Relaxed structures from a DFT study of a neutral Ga atom on Al's site in clean AlN(000-1)-2×2 with Al adatoms

They can include metastable forms and reference structures, such as a clean host or a free molecule. Learned potentials proposed many of the starting structures, and made any amorphous part.

A slab (Al62GaH18N63), relaxed in r2SCAN+rVV10 with the first 45 atoms held:
144
Lattice="10.7519 0 0 -5.3759 9.3114 0 0 0 27.5" pbc="T T F"
H 3.158 0.852 6
H 8.435 2.309 6
H -0.841 3.047 6
H -2.218 3.955 6
H 3.059 5.413 6
H 4.535 6.151 6
H 3.158 7.059 6
H -2.317 8.517 6
H -0.841 9.255 6
N 3.584 0 6.337
N -1.792 3.104 6.337
N 3.584 6.208 6.337
H 8.96 0 6.707
H 0.896 1.552 6.707
H 6.272 1.552 6.707
H 3.584 3.104 6.707
H 0.896 4.656 6.707
H 6.272 4.656 6.707
H -1.792 6.208 6.707
H -4.48 7.76 6.707
H 0.896 7.76 6.707
Al 3.584 0 8.287
Al 8.96 0 8.287
Al 0.896 1.552 8.287
Al 6.272 1.552 8.287
Al -1.792 3.104 8.287
Al 3.584 3.104 8.287
Al 0.896 4.656 8.287
Al 6.272 4.656 8.287
Al -1.792 6.208 8.287
Al 3.584 6.208 8.287
Al -4.48 7.76 8.287
Al 0.896 7.76 8.287
N 1.792 0 8.875
N 7.168 0 8.875
N -0.896 1.552 8.875
N 4.48 1.552 8.875
N 1.792 3.104 8.875
N 7.168 3.104 8.875
N -0.896 4.656 8.875
N 4.48 4.656 8.875
N -3.584 6.208 8.875
N 1.792 6.208 8.875
N -0.896 7.76 8.875
N 4.48 7.76 8.875
Al 7.169 0.001 10.751
Al 4.479 1.55 10.766
Al 9.853 1.553 10.76
Al 1.793 3.105 10.751
Al 7.171 3.102 10.76
Al -0.896 4.654 10.766
Al 4.477 4.657 10.76
Al -3.583 6.209 10.751
Al 1.795 6.206 10.76
Al -0.899 7.761 10.76
Al 4.479 7.758 10.766
Al -3.582 9.31 10.76
N 8.96 0.002 11.378
N 0.895 1.551 11.366
N 6.274 1.553 11.378
N 3.584 3.106 11.379
N 8.959 3.101 11.382
N 0.898 4.657 11.379
N 6.271 4.655 11.366
N -1.792 6.21 11.378
N 3.583 6.205 11.382
N -4.478 7.76 11.378
N 0.895 7.758 11.366
N -1.794 9.309 11.382
Al 0.896 1.552 13.24
Al 6.272 4.655 13.24
Al 0.896 7.76 13.24
Al 8.959 0.001 13.262
Al 6.273 1.552 13.262
Al 3.583 3.106 13.263
Al 8.96 3.102 13.265
Al 0.898 4.656 13.263
Al -1.792 6.209 13.262
Al 3.583 6.206 13.266
Al -4.479 7.759 13.262
Al -1.793 9.31 13.265
N 1.785 0.011 13.878
N -0.883 1.551 13.878
N 4.48 1.552 13.854
N 1.785 3.091 13.878
N 7.161 3.116 13.878
N -0.896 4.656 13.854
N 4.494 4.655 13.879
N 1.785 6.22 13.879
N 7.162 6.196 13.877
N -0.883 7.76 13.878
N 4.48 7.76 13.854
N 1.785 9.3 13.877
Al 4.479 1.553 15.725
Al -0.895 4.656 15.725
Al 4.479 7.759 15.725
Al 1.783 0.012 15.764
Al -0.881 1.55 15.764
Al 1.783 3.088 15.765
Al 7.161 3.118 15.764
Al 4.498 4.655 15.766
Al 1.783 6.223 15.766
Al 7.162 6.194 15.763
Al -0.881 7.761 15.764
Al 1.783 9.299 15.763
N 8.956 0.003 16.313
N 6.277 1.554 16.313
N 3.58 3.109 16.31
N 8.959 3.099 16.312
N 0.903 4.656 16.31
N -1.793 6.213 16.313
N 3.581 6.202 16.31
N -4.475 7.758 16.313
N -1.796 9.308 16.312
N 0.894 1.548 16.519
N 6.276 4.656 16.519
N 0.894 7.764 16.519
Al 3.634 0.103 18.168
Al 6.158 1.56 18.168
Al 3.634 3.016 18.17
Al -1.728 3.198 18.168
Al 0.795 4.656 18.17
Al -1.728 6.113 18.168
Al 3.634 6.295 18.17
Al 6.158 7.751 18.168
Al 3.634 9.209 18.168
Al 0.884 1.53 18.505
Al 6.297 4.656 18.505
Al 0.883 7.781 18.505
N 4.476 1.558 18.739
N -0.889 4.656 18.739
N 4.476 7.753 18.738
N 7.225 0.113 18.925
N 9.729 1.545 18.925
N 7.237 2.998 18.925
N 1.841 3.19 18.881
N 4.381 4.656 18.881
N 1.841 6.122 18.881
N -3.515 6.314 18.925
N -1.023 7.767 18.925
N -3.527 9.198 18.925
Al 8.064 1.552 19.739
Al -2.688 7.76 19.739
Ga 2.688 4.656 19.852

A slab (Al62GaH18N63), relaxed in r2SCAN+rVV10 with the first 45 atoms held:
144
Lattice="10.7519 0 0 -5.3759 9.3114 0 0 0 27.5" pbc="T T F"
H 3.158 0.852 6
H 8.435 2.309 6
H -0.841 3.047 6
H -2.218 3.955 6
H 3.059 5.413 6
H 4.535 6.151 6
H 3.158 7.059 6
H -2.317 8.517 6
H -0.841 9.255 6
N 3.584 0 6.337
N -1.792 3.104 6.337
N 3.584 6.208 6.337
H 8.96 0 6.707
H 0.896 1.552 6.707
H 6.272 1.552 6.707
H 3.584 3.104 6.707
H 0.896 4.656 6.707
H 6.272 4.656 6.707
H -1.792 6.208 6.707
H -4.48 7.76 6.707
H 0.896 7.76 6.707
Al 3.584 0 8.287
Al 8.96 0 8.287
Al 0.896 1.552 8.287
Al 6.272 1.552 8.287
Al -1.792 3.104 8.287
Al 3.584 3.104 8.287
Al 0.896 4.656 8.287
Al 6.272 4.656 8.287
Al -1.792 6.208 8.287
Al 3.584 6.208 8.287
Al -4.48 7.76 8.287
Al 0.896 7.76 8.287
N 1.792 0 8.875
N 7.168 0 8.875
N -0.896 1.552 8.875
N 4.48 1.552 8.875
N 1.792 3.104 8.875
N 7.168 3.104 8.875
N -0.896 4.656 8.875
N 4.48 4.656 8.875
N -3.584 6.208 8.875
N 1.792 6.208 8.875
N -0.896 7.76 8.875
N 4.48 7.76 8.875
Al 7.168 0.001 10.751
Al 4.479 1.55 10.766
Al 9.853 1.553 10.76
Al 1.793 3.105 10.751
Al 7.17 3.102 10.76
Al -0.897 4.654 10.766
Al 4.477 4.657 10.76
Al -3.583 6.209 10.751
Al 1.795 6.206 10.76
Al -0.899 7.761 10.76
Al 4.479 7.758 10.766
Al -3.581 9.31 10.76
N 8.959 0.002 11.378
N 0.895 1.551 11.366
N 6.274 1.553 11.379
N 3.584 3.106 11.378
N 8.958 3.102 11.381
N 0.898 4.657 11.378
N 6.271 4.655 11.366
N -1.792 6.21 11.379
N 3.583 6.205 11.383
N -4.478 7.76 11.378
N 0.895 7.758 11.366
N -1.793 9.309 11.382
Al 0.896 1.552 13.241
Al 6.272 4.656 13.24
Al 0.896 7.759 13.24
Al 8.958 0.001 13.261
Al 6.273 1.552 13.263
Al 3.584 3.106 13.261
Al 8.958 3.102 13.264
Al 0.898 4.656 13.261
Al -1.792 6.209 13.263
Al 3.583 6.206 13.267
Al -4.478 7.759 13.261
Al -1.792 9.309 13.264
N 1.786 0.01 13.876
N -0.884 1.552 13.876
N 4.479 1.552 13.855
N 1.786 3.094 13.875
N 7.161 3.116 13.88
N -0.895 4.655 13.855
N 4.494 4.655 13.88
N 1.785 6.219 13.88
N 7.161 6.196 13.878
N -0.882 7.759 13.88
N 4.481 7.761 13.855
N 1.785 9.299 13.879
Al 4.476 1.552 15.726
Al -0.894 4.652 15.727
Al 4.482 7.763 15.727
Al 1.786 0.01 15.761
Al -0.885 1.552 15.761
Al 1.786 3.094 15.76
Al 7.158 3.119 15.765
Al 4.498 4.656 15.765
Al 1.784 6.223 15.765
Al 7.16 6.192 15.765
Al -0.878 7.758 15.765
Al 1.782 9.296 15.765
N 8.955 0.006 16.317
N 6.275 1.552 16.311
N 3.581 3.111 16.317
N 8.955 3.098 16.317
N 0.903 4.657 16.317
N -1.793 6.21 16.311
N 3.583 6.205 16.311
N -4.472 7.758 16.317
N -1.795 9.304 16.317
N 0.896 1.552 16.485
N 6.272 4.656 16.521
N 0.896 7.759 16.521
Al 3.641 0.088 18.175
Al 6.152 1.552 18.164
Al 3.641 3.016 18.175
Al -1.745 3.197 18.175
Al 0.791 4.661 18.175
Al -1.732 6.103 18.164
Al 3.644 6.312 18.164
Al 6.167 7.753 18.175
Al 3.631 9.218 18.175
Ga 0.896 1.552 18.535
Al 6.272 4.656 18.509
Al 0.896 7.759 18.509
N 4.472 1.552 18.741
N -0.892 4.649 18.741
N 4.484 7.766 18.741
N 7.216 0.106 18.927
N 9.692 1.552 18.941
N 7.216 2.997 18.927
N 1.874 3.246 18.942
N 4.363 4.667 18.927
N 1.86 6.112 18.927
N -3.516 6.303 18.928
N -1.013 7.748 18.927
N -3.502 9.169 18.941
Al 8.033 1.552 19.754
Al 2.703 4.682 19.753
Al -2.673 7.733 19.754

A slab (Al62GaH18N63), relaxed in r2SCAN+rVV10 with the first 45 atoms held:
144
Lattice="10.7519 0 0 -5.3759 9.3114 0 0 0 27.5" pbc="T T F"
H 3.158 0.852 6
H 8.435 2.309 6
H -0.841 3.047 6
H -2.218 3.955 6
H 3.059 5.413 6
H 4.535 6.151 6
H 3.158 7.059 6
H -2.317 8.517 6
H -0.841 9.255 6
N 3.584 0 6.337
N -1.792 3.104 6.337
N 3.584 6.208 6.337
H 8.96 0 6.707
H 0.896 1.552 6.707
H 6.272 1.552 6.707
H 3.584 3.104 6.707
H 0.896 4.656 6.707
H 6.272 4.656 6.707
H -1.792 6.208 6.707
H -4.48 7.76 6.707
H 0.896 7.76 6.707
Al 3.584 0 8.287
Al 8.96 0 8.287
Al 0.896 1.552 8.287
Al 6.272 1.552 8.287
Al -1.792 3.104 8.287
Al 3.584 3.104 8.287
Al 0.896 4.656 8.287
Al 6.272 4.656 8.287
Al -1.792 6.208 8.287
Al 3.584 6.208 8.287
Al -4.48 7.76 8.287
Al 0.896 7.76 8.287
N 1.792 0 8.875
N 7.168 0 8.875
N -0.896 1.552 8.875
N 4.48 1.552 8.875
N 1.792 3.104 8.875
N 7.168 3.104 8.875
N -0.896 4.656 8.875
N 4.48 4.656 8.875
N -3.584 6.208 8.875
N 1.792 6.208 8.875
N -0.896 7.76 8.875
N 4.48 7.76 8.875
Al 7.169 0.001 10.751
Al 4.479 1.55 10.766
Al 9.853 1.553 10.76
Al 1.792 3.105 10.751
Al 7.171 3.103 10.759
Al -0.897 4.654 10.767
Al 4.477 4.658 10.76
Al -3.583 6.209 10.751
Al 1.794 6.206 10.76
Al -0.898 7.76 10.76
Al 4.479 7.758 10.767
Al -3.582 9.309 10.759
N 8.96 0.002 11.38
N 0.895 1.55 11.365
N 6.275 1.553 11.376
N 3.583 3.107 11.377
N 8.959 3.101 11.384
N 0.898 4.657 11.378
N 6.272 4.654 11.365
N -1.792 6.21 11.38
N 3.582 6.206 11.382
N -4.478 7.76 11.38
N 0.895 7.758 11.367
N -1.794 9.308 11.38
Al 0.895 1.551 13.239
Al 6.273 4.656 13.239
Al 0.896 7.759 13.242
Al 8.959 0.001 13.264
Al 6.277 1.552 13.258
Al 3.582 3.107 13.261
Al 8.959 3.102 13.268
Al 0.897 4.657 13.262
Al -1.793 6.209 13.264
Al 3.582 6.207 13.265
Al -4.478 7.759 13.264
Al -1.794 9.307 13.261
N 4.482 1.549 13.841
N 1.786 0.013 13.881
N -0.882 1.552 13.881
N 1.783 3.092 13.874
N 7.16 3.115 13.881
N -0.896 4.656 13.856
N 4.495 4.658 13.875
N 1.785 6.219 13.882
N 7.161 6.195 13.88
N -0.883 7.76 13.881
N 4.48 7.759 13.856
N 1.785 9.3 13.88
Al 4.485 1.544 15.704
Al -0.896 4.655 15.728
Al 4.48 7.759 15.728
Al 1.784 0.017 15.768
Al -0.879 1.552 15.767
Al 1.776 3.087 15.759
Al 7.157 3.119 15.769
Al 4.502 4.662 15.76
Al 1.785 6.22 15.77
Al 7.159 6.193 15.767
Al -0.878 7.759 15.767
Al 1.783 9.296 15.766
N 3.584 0 16.317
N 8.956 0.005 16.313
N 6.272 1.552 16.317
N 3.584 3.104 16.264
N 8.955 3.098 16.314
N 0.902 4.653 16.319
N -1.795 6.213 16.313
N 3.583 6.201 16.319
N -4.473 7.76 16.314
N 0.896 1.553 16.527
N 6.271 4.656 16.527
N 0.896 7.759 16.522
Al 3.642 0.085 18.173
Al 6.169 1.544 18.173
Ga 3.652 2.986 18.168
Al -1.738 3.198 18.17
Al 0.779 4.658 18.177
Al -1.739 6.112 18.169
Al 3.641 6.31 18.177
Al 6.163 7.76 18.17
Al 3.64 9.217 18.169
Al 0.891 1.55 18.522
Al 6.276 4.659 18.521
Al 0.898 7.755 18.512
N -0.904 4.656 18.741
N 4.483 7.766 18.741
N 4.508 1.503 18.81
N 7.236 0.102 18.928
N 9.729 1.551 18.929
N 7.23 2.994 18.928
N 1.856 6.097 18.926
N -3.52 6.317 18.929
N -1.019 7.752 18.928
N -3.52 9.203 18.928
N 1.81 3.211 18.973
N 4.378 4.694 18.972
Al 8.065 1.549 19.746
Al 2.692 4.649 19.743
Al -2.686 7.757 19.746

A slab (Al62GaH18N63), relaxed in r2SCAN+rVV10 with the first 45 atoms held:
144
Lattice="10.7519 0 0 -5.3759 9.3114 0 0 0 27.5" pbc="T T F"
H 3.158 0.852 6
H 8.435 2.309 6
H -0.841 3.047 6
H -2.218 3.955 6
H 3.059 5.413 6
H 4.535 6.151 6
H 3.158 7.059 6
H -2.317 8.517 6
H -0.841 9.255 6
N 3.584 0 6.337
N -1.792 3.104 6.337
N 3.584 6.208 6.337
H 8.96 0 6.707
H 0.896 1.552 6.707
H 6.272 1.552 6.707
H 3.584 3.104 6.707
H 0.896 4.656 6.707
H 6.272 4.656 6.707
H -1.792 6.208 6.707
H -4.48 7.76 6.707
H 0.896 7.76 6.707
Al 3.584 0 8.287
Al 8.96 0 8.287
Al 0.896 1.552 8.287
Al 6.272 1.552 8.287
Al -1.792 3.104 8.287
Al 3.584 3.104 8.287
Al 0.896 4.656 8.287
Al 6.272 4.656 8.287
Al -1.792 6.208 8.287
Al 3.584 6.208 8.287
Al -4.48 7.76 8.287
Al 0.896 7.76 8.287
N 1.792 0 8.875
N 7.168 0 8.875
N -0.896 1.552 8.875
N 4.48 1.552 8.875
N 1.792 3.104 8.875
N 7.168 3.104 8.875
N -0.896 4.656 8.875
N 4.48 4.656 8.875
N -3.584 6.208 8.875
N 1.792 6.208 8.875
N -0.896 7.76 8.875
N 4.48 7.76 8.875
Al 7.169 0.001 10.752
Al 4.48 1.549 10.766
Al 9.852 1.553 10.759
Al 1.793 3.105 10.751
Al 7.171 3.102 10.761
Al -0.898 4.654 10.766
Al 4.479 4.658 10.759
Al -3.583 6.209 10.752
Al 1.795 6.208 10.759
Al -0.899 7.761 10.761
Al 4.479 7.758 10.768
Al -3.581 9.308 10.759
N 8.959 0.002 11.381
N 0.894 1.548 11.361
N 6.275 1.553 11.38
N 3.587 3.106 11.373
N 8.959 3.101 11.384
N 0.896 4.66 11.373
N 6.272 4.654 11.368
N -1.792 6.21 11.38
N 3.583 6.205 11.383
N -4.478 7.76 11.381
N 0.895 7.759 11.368
N -1.794 9.309 11.384
Al 0.892 1.545 13.233
Al 6.273 4.655 13.243
Al 0.895 7.761 13.243
Al 8.959 0.001 13.266
Al 6.275 1.552 13.265
Al 3.592 3.106 13.253
Al 8.96 3.101 13.268
Al 0.894 4.664 13.253
Al -1.794 6.21 13.264
Al 3.583 6.205 13.268
Al -4.479 7.759 13.266
Al -1.794 9.31 13.268
N 1.787 3.094 13.826
N 1.784 0.012 13.884
N -0.881 1.551 13.884
N 4.48 1.552 13.856
N 7.162 3.115 13.883
N -0.896 4.656 13.856
N 4.495 4.655 13.882
N 1.784 6.22 13.882
N 7.161 6.196 13.881
N -0.883 7.76 13.883
N 4.48 7.759 13.858
N 1.785 9.3 13.882
Al 4.486 1.547 15.727
Al -0.904 4.659 15.727
Al 4.479 7.758 15.73
Al 1.782 0.006 15.771
Al -0.886 1.546 15.772
Ga 1.779 3.082 15.761
Al 7.159 3.117 15.771
Al 4.504 4.659 15.769
Al 1.783 6.23 15.769
Al 7.159 6.191 15.769
Al -0.88 7.759 15.771
Al 1.782 9.295 15.769
N 8.952 0 16.319
N 6.28 1.549 16.319
N 3.624 3.107 16.334
N 8.959 3.098 16.319
N 0.878 4.692 16.334
N -1.798 6.213 16.319
N 3.58 6.2 16.318
N -4.476 7.753 16.319
N -1.796 9.307 16.319
N 6.276 4.656 16.527
N 0.894 7.763 16.527
N 0.871 1.509 16.552
Al 3.637 0.094 18.177
Al 6.159 1.548 18.174
Al 3.644 3.003 18.186
Al -1.738 3.197 18.177
Al 0.779 4.657 18.186
Al -1.739 6.107 18.175
Al 3.638 6.301 18.175
Al 6.16 7.757 18.175
Al 3.637 9.214 18.175
Al 0.892 1.545 18.531
Al 6.272 4.654 18.517
Al 0.894 7.758 18.517
N 4.479 7.758 18.745
N 4.481 1.545 18.757
N -0.903 4.653 18.757
N 7.228 0.104 18.934
N 9.728 1.549 18.94
N 7.227 2.993 18.931
N 1.853 3.209 18.934
N 4.356 4.655 18.938
N 1.853 6.1 18.938
N -3.523 6.312 18.933
N -1.021 7.755 18.931
N -3.522 9.199 18.94
Al 8.059 1.549 19.749
Al 2.688 4.656 19.749
Al -2.687 7.754 19.749

A slab (Al62GaH18N63), relaxed in r2SCAN+rVV10 with the first 45 atoms held:
144
Lattice="10.7519 0 0 -5.3759 9.3114 0 0 0 27.5" pbc="T T F"
H 3.158 0.852 6
H 8.435 2.309 6
H -0.841 3.047 6
H -2.218 3.955 6
H 3.059 5.413 6
H 4.535 6.151 6
H 3.158 7.059 6
H -2.317 8.517 6
H -0.841 9.255 6
N 3.584 0 6.337
N -1.792 3.104 6.337
N 3.584 6.208 6.337
H 8.96 0 6.707
H 0.896 1.552 6.707
H 6.272 1.552 6.707
H 3.584 3.104 6.707
H 0.896 4.656 6.707
H 6.272 4.656 6.707
H -1.792 6.208 6.707
H -4.48 7.76 6.707
H 0.896 7.76 6.707
Al 3.584 0 8.287
Al 8.96 0 8.287
Al 0.896 1.552 8.287
Al 6.272 1.552 8.287
Al -1.792 3.104 8.287
Al 3.584 3.104 8.287
Al 0.896 4.656 8.287
Al 6.272 4.656 8.287
Al -1.792 6.208 8.287
Al 3.584 6.208 8.287
Al -4.48 7.76 8.287
Al 0.896 7.76 8.287
N 1.792 0 8.875
N 7.168 0 8.875
N -0.896 1.552 8.875
N 4.48 1.552 8.875
N 1.792 3.104 8.875
N 7.168 3.104 8.875
N -0.896 4.656 8.875
N 4.48 4.656 8.875
N -3.584 6.208 8.875
N 1.792 6.208 8.875
N -0.896 7.76 8.875
N 4.48 7.76 8.875
Al 7.17 0 10.75
Al 4.479 1.55 10.767
Al 9.853 1.553 10.761
Al 1.791 3.106 10.75
Al 7.172 3.103 10.759
Al -0.897 4.654 10.768
Al 4.478 4.659 10.759
Al -3.583 6.209 10.752
Al 1.795 6.206 10.761
Al -0.898 7.759 10.759
Al 4.479 7.758 10.768
Al -3.583 9.309 10.759
N 8.96 0.002 11.381
N 0.896 1.551 11.368
N 6.278 1.553 11.372
N 3.582 3.109 11.372
N 8.959 3.101 11.384
N 0.898 4.657 11.381
N 6.271 4.654 11.368
N -1.792 6.209 11.381
N 3.582 6.206 11.384
N -4.478 7.76 11.381
N 0.895 7.759 11.368
N -1.795 9.306 11.376
Al 0.897 1.552 13.243
Al 6.271 4.655 13.243
Al 0.896 7.76 13.243
Al 8.96 0.002 13.265
Al 6.283 1.552 13.252
Al -1.792 3.102 13.269
Al 3.578 3.113 13.252
Al 0.897 4.657 13.265
Al -1.793 6.208 13.265
Al 3.582 6.207 13.269
Al -4.479 7.759 13.265
Al -1.798 9.302 13.256
N 4.48 1.552 13.797
N 1.786 0.011 13.883
N -0.881 1.552 13.884
N 1.786 3.092 13.882
N 7.161 3.115 13.883
N -0.896 4.656 13.857
N 4.493 4.655 13.883
N 1.784 6.22 13.884
N 7.161 6.195 13.882
N -0.883 7.76 13.883
N 4.48 7.76 13.857
N 1.785 9.3 13.882
Ga 4.48 1.552 15.714
Al -0.896 4.656 15.729
Al 4.48 7.76 15.729
Al 1.776 0.011 15.771
Al -0.879 1.552 15.771
Al 1.776 3.093 15.77
Al 7.166 3.123 15.771
Al 4.498 4.664 15.771
Al 1.783 6.223 15.771
Al 7.159 6.192 15.771
Al -0.878 7.751 15.77
Al 1.79 9.292 15.77
N 8.962 0.003 16.319
N 6.32 1.552 16.338
N -1.79 3.101 16.319
N 3.56 3.146 16.338
N 0.898 4.659 16.319
N -1.796 6.207 16.319
N 3.58 6.208 16.319
N -4.478 7.756 16.319
N -1.816 9.27 16.337
N 0.897 1.552 16.528
N 6.271 4.655 16.528
N 0.895 7.76 16.528
Al 3.638 0.094 18.186
Al 6.163 1.552 18.186
Al 3.638 3.009 18.186
Al -1.736 3.2 18.176
Al 0.784 4.656 18.176
Al -1.737 6.111 18.176
Al 3.639 6.304 18.176
Al 6.16 7.759 18.176
Al 3.64 9.215 18.176
Al 0.897 1.552 18.52
Al 6.271 4.655 18.52
Al 0.895 7.76 18.52
N -0.896 4.656 18.749
N 4.48 7.759 18.749
N 4.48 1.552 18.75
N 7.232 0.106 18.941
N 9.733 1.552 18.932
N 7.232 2.997 18.941
N 1.852 3.212 18.941
N 4.356 4.658 18.941
N 1.853 6.101 18.932
N -3.523 6.314 18.933
N -1.02 7.757 18.941
N -3.524 9.203 18.941
Al 8.069 1.552 19.752
Al 2.686 4.66 19.752
Al -2.69 7.755 19.752

A slab (Al62GaH18N63), relaxed in r2SCAN+rVV10 with the first 45 atoms held:
144
Lattice="10.7519 0 0 -5.3759 9.3114 0 0 0 27.5" pbc="T T F"
H 3.158 0.852 6
H 8.435 2.309 6
H -0.841 3.047 6
H -2.218 3.955 6
H 3.059 5.413 6
H 4.535 6.151 6
H 3.158 7.059 6
H -2.317 8.517 6
H -0.841 9.255 6
N 3.584 0 6.337
N -1.792 3.104 6.337
N 3.584 6.208 6.337
H 8.96 0 6.707
H 0.896 1.552 6.707
H 6.272 1.552 6.707
H 3.584 3.104 6.707
H 0.896 4.656 6.707
H 6.272 4.656 6.707
H -1.792 6.208 6.707
H -4.48 7.76 6.707
H 0.896 7.76 6.707
Al 3.584 0 8.287
Al 8.96 0 8.287
Al 0.896 1.552 8.287
Al 6.272 1.552 8.287
Al -1.792 3.104 8.287
Al 3.584 3.104 8.287
Al 0.896 4.656 8.287
Al 6.272 4.656 8.287
Al -1.792 6.208 8.287
Al 3.584 6.208 8.287
Al -4.48 7.76 8.287
Al 0.896 7.76 8.287
N 1.792 0 8.875
N 7.168 0 8.875
N -0.896 1.552 8.875
N 4.48 1.552 8.875
N 1.792 3.104 8.875
N 7.168 3.104 8.875
N -0.896 4.656 8.875
N 4.48 4.656 8.875
N -3.584 6.208 8.875
N 1.792 6.208 8.875
N -0.896 7.76 8.875
N 4.48 7.76 8.875
Al 1.797 3.112 10.746
Al 7.168 0.001 10.753
Al 4.478 1.55 10.768
Al 9.846 1.553 10.755
Al 7.169 3.102 10.762
Al -0.896 4.653 10.768
Al 4.478 4.658 10.762
Al -3.583 6.208 10.753
Al 1.795 6.207 10.762
Al -0.898 7.76 10.762
Al 4.479 7.758 10.768
Al -3.578 9.303 10.755
N 0.895 1.551 11.317
N 8.959 0.002 11.382
N 6.274 1.553 11.382
N 3.584 3.107 11.382
N 8.958 3.101 11.386
N 0.898 4.657 11.382
N 6.271 4.654 11.369
N -1.792 6.209 11.382
N 3.583 6.206 11.386
N -4.478 7.76 11.382
N 0.895 7.758 11.369
N -1.793 9.308 11.386
Ga 0.896 1.552 13.238
Al 6.272 4.655 13.245
Al 0.896 7.759 13.245
Al 6.273 1.552 13.268
Al 3.591 3.11 13.267
Al 8.951 3.106 13.27
Al 0.898 4.665 13.267
Al -1.793 6.208 13.267
Al 3.583 6.206 13.271
Al 6.274 7.75 13.267
Al -1.785 9.305 13.27
Al 3.575 9.309 13.267
N 4.479 1.552 13.859
N 9.824 1.552 13.903
N 1.808 3.131 13.901
N 7.156 3.117 13.886
N -0.895 4.655 13.859
N 4.497 4.659 13.886
N 1.786 6.224 13.886
N 7.163 6.191 13.885
N -0.879 7.755 13.886
N 4.481 7.761 13.859
N -3.568 9.283 13.902
N 1.78 9.298 13.885
Al 4.48 1.552 15.731
Al -0.896 4.655 15.731
Al 4.48 7.76 15.732
Al 1.786 0.009 15.782
Al -0.885 1.552 15.782
Al 1.786 3.094 15.782
Al 7.158 3.119 15.774
Al 4.498 4.656 15.773
Al 1.783 6.223 15.773
Al 7.159 6.192 15.773
Al -0.878 7.759 15.773
Al 1.783 9.296 15.773
N 8.955 0.001 16.326
N 6.277 1.552 16.321
N 3.585 3.108 16.325
N 8.955 3.102 16.325
N 0.899 4.659 16.326
N -1.795 6.212 16.321
N 3.581 6.203 16.321
N -4.476 7.756 16.325
N -1.791 9.307 16.325
N 0.896 1.552 16.527
N 6.272 4.656 16.531
N 0.896 7.759 16.531
Al 3.642 0.096 18.18
Al 6.161 1.552 18.177
Al 3.642 3.007 18.18
Al -1.738 3.202 18.18
Al 0.783 4.657 18.18
Al -1.737 6.111 18.177
Al 3.639 6.303 18.177
Al 6.159 7.757 18.18
Al 3.638 9.212 18.18
Al 0.896 1.552 18.517
Al 6.272 4.656 18.519
Al 0.896 7.759 18.519
N 4.481 1.552 18.754
N -0.897 4.657 18.754
N 4.479 7.758 18.754
N 7.229 0.107 18.937
N 9.732 1.552 18.934
N 7.229 2.996 18.936
N 1.854 3.211 18.935
N 4.356 4.656 18.936
N 1.854 6.101 18.936
N -3.522 6.314 18.936
N -1.02 7.759 18.936
N -3.522 9.204 18.934
Al 8.063 1.552 19.749
Al 2.688 4.656 19.749
Al -2.688 7.759 19.749
